Relaxed surfaces of Hf3ZnO (Cmcm)

Miller indices refer to the conventional cell with roughly a = 3.4 Å, b = 11.1 Å, c = 8.8 Å. A slab's termination, or an adsorbate's site, needn't be the most stable one. Unless it was free, the lattice is the bulk crystal's, which may come from another functional.

A (130) slab (18 Hf, 6 O and 6 Zn atoms), relaxed in r2SCAN:
30
Lattice="7.4721 0 0 0 8.729 0 0 0 21.1833" pbc="T T F"
Zn 2.033 6.547 7.409
Hf 7.334 4.719 7.887
Hf 7.334 8.374 7.887
Hf 4.76 6.547 8.011
O 5.196 0.022 8.108
Zn 0.847 2.182 8.133
O 5.196 4.343 8.108
Hf 3.09 0.521 8.473
Hf 3.09 3.844 8.473
Hf 5.631 2.182 8.772
Zn 7.268 6.547 9.798
Hf 2.515 6.547 10.076
O 2.965 0 10.592
Hf 0.732 0.506 10.632
Hf 0.732 3.858 10.632
O 2.965 4.365 10.592
Hf 5.198 4.871 10.551
Hf 5.198 8.223 10.551
Hf 3.414 2.182 11.107
Zn 6.134 2.182 11.385
Hf 0.299 6.547 12.411
Hf 2.84 4.885 12.71
Hf 2.84 8.208 12.71
O 0.733 4.386 13.075
Zn 5.082 6.547 13.05
O 0.733 8.707 13.075
Hf 1.17 2.182 13.172
Hf 6.068 0.355 13.296
Hf 6.068 4.01 13.296
Zn 3.897 2.182 13.774

A (130) slab with H added as an adsorbate (1 H, 18 Hf, 6 O and 6 Zn atoms), relaxed in r2SCAN with the first 16 atoms held:
31
Lattice="7.4721 0 0 0 8.729 0 0 0 21.1833" pbc="T T F"
Zn 2.033 6.547 6.159
Hf 7.334 4.719 6.637
Hf 7.334 8.374 6.637
Hf 4.76 6.547 6.761
O 5.196 0.022 6.858
Zn 0.847 2.182 6.883
O 5.196 4.343 6.858
Hf 3.09 0.521 7.223
Hf 3.09 3.844 7.223
Hf 5.631 2.182 7.522
Zn 7.268 6.547 8.548
Hf 2.515 6.547 8.826
O 2.965 0 9.342
O 2.965 4.365 9.342
Hf 5.198 4.871 9.301
Hf 5.198 8.223 9.301
Hf 0.741 0.51 9.368
Hf 0.74 3.855 9.369
Hf 3.456 2.182 9.858
Zn 6.158 2.182 10.105
Hf 0.271 6.547 11.177
Hf 2.834 4.874 11.465
Hf 2.834 8.22 11.465
O 0.722 4.402 11.813
Zn 5.071 6.547 11.836
O 0.723 8.692 11.82
Hf 1.136 2.183 11.908
Hf 6.047 0.401 12.068
Hf 6.046 3.963 12.068
Zn 3.834 2.18 12.508
H 6.891 2.181 13.003

A (130) slab with H added as an adsorbate (1 H, 18 Hf, 6 O and 6 Zn atoms), relaxed in r2SCAN with the first 16 atoms held:
31
Lattice="7.4721 0 0 0 8.729 0 0 0 21.1833" pbc="T T F"
Zn 2.033 6.547 6.159
Hf 7.334 4.719 6.637
Hf 7.334 8.374 6.637
Hf 4.76 6.547 6.761
O 5.196 0.022 6.858
Zn 0.847 2.182 6.883
O 5.196 4.343 6.858
Hf 3.09 0.521 7.223
Hf 3.09 3.844 7.223
Hf 5.631 2.182 7.522
Zn 7.268 6.547 8.548
Hf 2.515 6.547 8.826
O 2.965 0 9.342
O 2.965 4.365 9.342
Hf 5.198 4.871 9.301
Hf 5.198 8.223 9.301
Hf 0.732 0.51 9.371
Hf 0.732 3.854 9.371
Hf 3.42 2.182 9.833
Zn 6.137 2.182 10.124
Hf 0.312 6.547 11.199
Hf 2.844 4.886 11.458
Hf 2.844 8.207 11.458
Zn 5.101 6.547 11.741
O 0.713 0.026 11.809
O 0.713 4.338 11.809
Hf 1.181 2.182 11.902
Hf 6.055 0.356 12.032
Hf 6.055 4.008 12.032
H 2.035 6.547 12.382
Zn 3.907 2.182 12.496

A (130) slab with H added as an adsorbate (1 H, 18 Hf, 6 O and 6 Zn atoms), relaxed in r2SCAN with the first 16 atoms held:
31
Lattice="7.4721 0 0 0 8.729 0 0 0 21.1833" pbc="T T F"
Zn 2.033 6.547 6.159
Hf 7.334 4.719 6.637
Hf 7.334 8.374 6.637
Hf 4.76 6.547 6.761
O 5.196 0.022 6.858
Zn 0.847 2.182 6.883
O 5.196 4.343 6.858
Hf 3.09 0.521 7.223
Hf 3.09 3.844 7.223
Hf 5.631 2.182 7.522
Zn 7.268 6.547 8.548
Hf 2.515 6.547 8.826
O 2.965 0 9.342
O 2.965 4.365 9.342
Hf 5.198 4.871 9.301
Hf 5.198 8.223 9.301
Hf 0.725 0.511 9.369
Hf 0.725 3.853 9.369
Hf 3.41 2.182 9.857
Zn 6.13 2.182 10.136
Hf 0.269 6.547 11.168
Hf 2.796 4.877 11.457
Hf 2.796 8.216 11.457
Zn 4.946 6.547 11.685
O 0.715 0 11.828
O 0.715 4.365 11.828
Hf 1.161 2.182 11.916
Hf 6.064 0.368 12.057
Hf 6.064 3.996 12.057
Zn 3.897 2.182 12.511
H 6.408 6.547 12.693

A (130) slab (24 Hf, 8 O and 8 Zn atoms), relaxed in r2SCAN:
40
Lattice="7.4721 0 0 0 8.729 0 0 0 23.6627" pbc="T T F"
Zn 1.985 6.547 7.548
Hf 7.319 4.741 7.926
Hf 4.681 6.547 7.916
Hf 7.319 8.353 7.926
O 5.165 0.009 8.024
O 5.165 4.356 8.024
Zn 0.82 2.182 8.189
Hf 3.018 0.485 8.486
Hf 3.018 3.879 8.486
Hf 5.56 2.182 8.639
Zn 7.355 6.547 9.924
Hf 5.203 4.76 10.345
Hf 2.635 6.547 10.254
Hf 5.203 8.334 10.345
O 2.947 0.04 10.657
Hf 0.746 0.483 10.699
Hf 0.746 3.882 10.699
O 2.947 4.324 10.657
Hf 3.452 2.182 11.063
Zn 6.15 2.182 11.265
Zn 4.999 6.547 12.397
Hf 0.224 6.547 12.6
O 0.729 4.405 13.005
Hf 2.93 4.847 12.964
Hf 2.93 8.246 12.964
O 0.729 8.689 13.005
Hf 5.945 0.395 13.317
Hf 5.945 3.969 13.317
Hf 1.041 2.182 13.409
Zn 3.794 2.182 13.739
Hf 5.588 6.547 15.023
Hf 0.658 4.85 15.177
Hf 0.658 8.244 15.177
Zn 2.856 6.547 15.474
O 5.983 4.373 15.639
O 5.983 8.72 15.639
Hf 3.83 0.376 15.737
Hf 6.467 2.182 15.747
Hf 3.83 3.988 15.737
Zn 1.691 2.182 16.114

A (130) slab with H added as an adsorbate (1 H, 24 Hf, 8 O and 8 Zn atoms), relaxed in r2SCAN with the first 20 atoms held:
41
Lattice="7.4721 0 0 0 8.729 0 0 0 23.6627" pbc="T T F"
Zn 1.985 6.547 6.298
Hf 7.319 4.741 6.676
Hf 4.681 6.547 6.666
Hf 7.319 8.353 6.676
O 5.165 0.009 6.774
O 5.165 4.356 6.774
Zn 0.82 2.182 6.939
Hf 3.018 0.485 7.236
Hf 3.018 3.879 7.236
Hf 5.56 2.182 7.389
Zn 7.355 6.547 8.674
Hf 2.635 6.547 9.004
Hf 5.203 4.76 9.095
Hf 5.203 8.334 9.095
O 2.947 0.04 9.407
Hf 0.746 0.483 9.449
Hf 0.746 3.882 9.449
O 2.947 4.324 9.407
Hf 3.452 2.182 9.813
Zn 6.15 2.182 10.015
Zn 5.008 6.547 11.168
Hf 0.229 6.547 11.35
Hf 2.926 4.84 11.701
Hf 2.926 8.254 11.701
O 0.73 4.408 11.766
O 0.73 8.686 11.766
Hf 5.947 0.393 12.075
Hf 1.039 2.182 12.147
Hf 5.947 3.972 12.075
Zn 3.79 2.182 12.479
Hf 5.604 6.547 13.809
Hf 0.663 4.863 13.935
Hf 0.663 8.23 13.935
Zn 2.877 6.547 14.179
O 5.947 0.037 14.384
O 5.947 4.328 14.383
Hf 3.808 0.376 14.483
Hf 6.476 2.182 14.499
Hf 3.809 3.989 14.483
Zn 1.696 2.182 14.847
H 7.371 6.547 14.896

A (130) slab with H added as an adsorbate (1 H, 24 Hf, 8 O and 8 Zn atoms), relaxed in r2SCAN with the first 20 atoms held:
41
Lattice="7.4721 0 0 0 8.729 0 0 0 23.6627" pbc="T T F"
Zn 1.985 6.547 6.298
Hf 7.319 4.741 6.676
Hf 4.681 6.547 6.666
Hf 7.319 8.353 6.676
O 5.165 0.009 6.774
O 5.165 4.356 6.774
Zn 0.82 2.182 6.939
Hf 3.018 0.485 7.236
Hf 3.018 3.879 7.236
Hf 5.56 2.182 7.389
Zn 7.355 6.547 8.674
Hf 2.635 6.547 9.004
Hf 5.203 4.76 9.095
Hf 5.203 8.334 9.095
O 2.947 0.04 9.407
Hf 0.746 0.483 9.449
Hf 0.746 3.882 9.449
O 2.947 4.324 9.407
Hf 3.452 2.182 9.813
Zn 6.15 2.182 10.015
Zn 5.008 6.547 11.152
Hf 0.232 6.547 11.36
Hf 2.941 4.845 11.717
Hf 2.941 8.248 11.717
O 0.738 4.406 11.757
O 0.738 8.687 11.757
Hf 5.955 0.393 12.065
Hf 1.059 2.182 12.129
Hf 5.955 3.971 12.065
Zn 3.797 2.182 12.472
Hf 5.59 6.546 13.784
Hf 0.675 4.834 13.929
Hf 0.675 8.26 13.929
Zn 2.867 6.547 14.257
O 6.013 4.38 14.384
O 6.013 8.712 14.384
Hf 3.856 0.413 14.509
Hf 6.478 2.182 14.492
Hf 3.856 3.951 14.509
Zn 1.69 2.182 14.791
H 4.689 2.182 15.47

A (130) slab with S added as an adsorbate (24 Hf, 8 O, 1 S and 8 Zn atoms), relaxed in r2SCAN with the first 20 atoms held:
41
Lattice="7.4721 0 0 0 8.729 0 0 0 23.6627" pbc="T T F"
Zn 1.985 6.547 6.298
Hf 7.319 4.741 6.676
Hf 4.681 6.547 6.666
Hf 7.319 8.353 6.676
O 5.165 0.009 6.774
O 5.165 4.356 6.774
Zn 0.82 2.182 6.939
Hf 3.018 0.485 7.236
Hf 3.018 3.879 7.236
Hf 5.56 2.182 7.389
Zn 7.355 6.547 8.674
Hf 2.635 6.547 9.004
Hf 5.203 4.76 9.095
Hf 5.203 8.334 9.095
O 2.947 0.04 9.407
Hf 0.746 0.483 9.449
Hf 0.746 3.882 9.449
O 2.947 4.324 9.407
Hf 3.452 2.182 9.813
Zn 6.15 2.182 10.015
Zn 4.992 6.547 11.143
Hf 0.223 6.547 11.345
Hf 2.927 4.838 11.695
Hf 2.927 8.255 11.694
O 0.717 4.403 11.75
O 0.717 8.691 11.75
Hf 5.937 0.396 12.067
Hf 1.058 2.182 12.1
Hf 5.938 3.969 12.067
Zn 3.791 2.182 12.531
Hf 5.579 6.547 13.759
Hf 0.648 4.826 13.919
Hf 0.647 8.267 13.919
Zn 2.824 6.547 14.189
O 5.994 4.407 14.357
O 5.994 8.686 14.358
Hf 3.815 0.339 14.548
Hf 3.815 4.025 14.549
Hf 6.419 2.182 14.554
Zn 1.619 2.182 14.765
S 4.51 2.182 16.202

A (130) slab with S added as an adsorbate (24 Hf, 8 O, 1 S and 8 Zn atoms), relaxed in r2SCAN with the first 20 atoms held:
41
Lattice="7.4721 0 0 0 8.729 0 0 0 23.6627" pbc="T T F"
Zn 1.985 6.547 6.298
Hf 7.319 4.741 6.676
Hf 4.681 6.547 6.666
Hf 7.319 8.353 6.676
O 5.165 0.009 6.774
O 5.165 4.356 6.774
Zn 0.82 2.182 6.939
Hf 3.018 0.485 7.236
Hf 3.018 3.879 7.236
Hf 5.56 2.182 7.389
Zn 7.355 6.547 8.674
Hf 2.635 6.547 9.004
Hf 5.203 4.76 9.095
Hf 5.203 8.334 9.095
O 2.947 0.04 9.407
Hf 0.746 0.483 9.449
Hf 0.746 3.882 9.449
O 2.947 4.324 9.407
Hf 3.452 2.182 9.813
Zn 6.15 2.182 10.015
Zn 5.013 6.547 11.224
Hf 0.251 6.547 11.391
Hf 2.93 4.808 11.677
Hf 2.93 8.285 11.677
O 0.741 4.397 11.774
O 0.741 8.696 11.774
Hf 5.966 0.387 12.064
Hf 5.966 3.977 12.064
Hf 1.055 2.182 12.154
Zn 3.819 2.182 12.442
Hf 5.692 6.546 13.903
Hf 0.727 4.815 13.998
Zn 2.971 6.546 13.964
Hf 0.727 8.278 13.998
O 5.947 0.094 14.344
O 5.948 4.27 14.344
Hf 3.84 0.419 14.458
Hf 6.497 2.182 14.497
Hf 3.84 3.945 14.457
Zn 1.715 2.182 14.866
S 0.029 6.546 15.699
